Relaxed structures from a DFT study of the gas-phase reaction MoOF4 + Si(O)(OSiH3)2 → MoO(OSiF(OSiH3)2)F3; second reactant: a molecular model of a silanone, surface modeled: silica

They can include metastable forms and fragments. Learned potentials proposed many of the starting structures.

The reactants' complex (4 F, 6 H, 1 Mo, 4 O and 3 Si atoms, singlet), relaxed in ωB97X-D3(BJ):
18
pbc="F F F"
Mo 0.989 -0.44 2.173
F 1.026 -1.955 1.161
F 0.776 1.329 2.594
F 2.783 -0.377 2.364
F -1.037 -0.335 1.509
O 0.438 -1.082 3.568
O -1.568 1.528 -0.51
Si -0.902 0.217 -0.137
O 0.778 0.426 0.171
Si 1.385 1.942 -0.351
H 0.743 3.06 0.355
H 2.818 1.849 0.024
H 1.229 1.987 -1.816
O -1.081 -1.188 -0.899
Si -1.919 -1.631 -2.258
H -3.371 -1.428 -2.045
H -1.635 -3.068 -2.485
H -1.453 -0.833 -3.417

The reactants' complex (4 F, 6 H, 1 Mo, 4 O and 3 Si atoms, singlet), relaxed in ωB97X-V:
18
pbc="F F F"
Mo 0.947 -0.457 2.176
F 1.01 -1.927 1.104
F 0.708 1.291 2.657
F 2.742 -0.365 2.343
F -1.046 -0.345 1.497
O 0.429 -1.162 3.553
O -1.656 1.593 -0.43
Si -0.936 0.291 -0.136
O 0.746 0.499 0.182
Si 1.459 1.96 -0.358
H 0.882 3.118 0.347
H 2.889 1.787 -0.003
H 1.275 2.016 -1.822
O -1.081 -1.091 -0.949
Si -1.917 -1.666 -2.258
H -3.376 -1.564 -2.011
H -1.527 -3.086 -2.425
H -1.547 -0.893 -3.468
